Relaxed crystal structures

DyCu2Si2 (I4/mmm), relaxed in LDA:
{"group": "I4/mmm", "cell": {"a": 3.895, "c": 9.724}, "sites": [["Dy", "2a", 0, 0, 0], ["Cu", "4d", 0, 0.5, 0.25], ["Si", "4e", 0, 0, 0.3808]]}

DyBe2Si2 (I4/mmm), relaxed in r2SCAN:
{"group": "I4/mmm", "cell": {"a": 3.859, "c": 9.827}, "sites": [["Dy", "2a", 0, 0, 0], ["Be", "4d", 0, 0.5, 0.25], ["Si", "4e", 0, 0, 0.3776]]}

DySiTe3 (P-31m), relaxed in r2SCAN:
{"group": "P-31m", "cell": {"a": 7.377, "c": 7.117}, "sites": [["Dy", "2d", "1/3", "2/3", 0.5], ["Si", "2e", 0, 0, 0.1681], ["Te", "6k", 0.3358, 0, 0.2393]]}

DyCuSi3 (I4mm), relaxed in r2SCAN:
{"group": "I4mm", "cell": {"a": 4.271, "c": 9.043}, "sites": [["Dy", "2a", 0, 0, 0], ["Cu", "2a", 0, 0, 0.636], ["Si", "2a", 0, 0, 0.3815], ["Si", "4b", 0, 0.5, 0.2524]]}

DyCoGa4Si (P4/mmm), relaxed in r2SCAN:
{"group": "P4/mmm", "cell": {"a": 4.147, "c": 6.768}, "sites": [["Dy", "1a", 0, 0, 0], ["Co", "1b", 0, 0, 0.5], ["Si", "1c", 0.5, 0.5, 0], ["Ga", "4i", 0, 0.5, 0.3118]]}

DyCoAl4Si2 (P4/mmm), relaxed in r2SCAN:
{"group": "P4/mmm", "cell": {"a": 4.04, "c": 8.113}, "sites": [["Dy", "1a", 0, 0, 0], ["Co", "1b", 0, 0, 0.5], ["Al", "4i", 0, 0.5, 0.3403], ["Si", "2h", 0.5, 0.5, 0.1414]]}
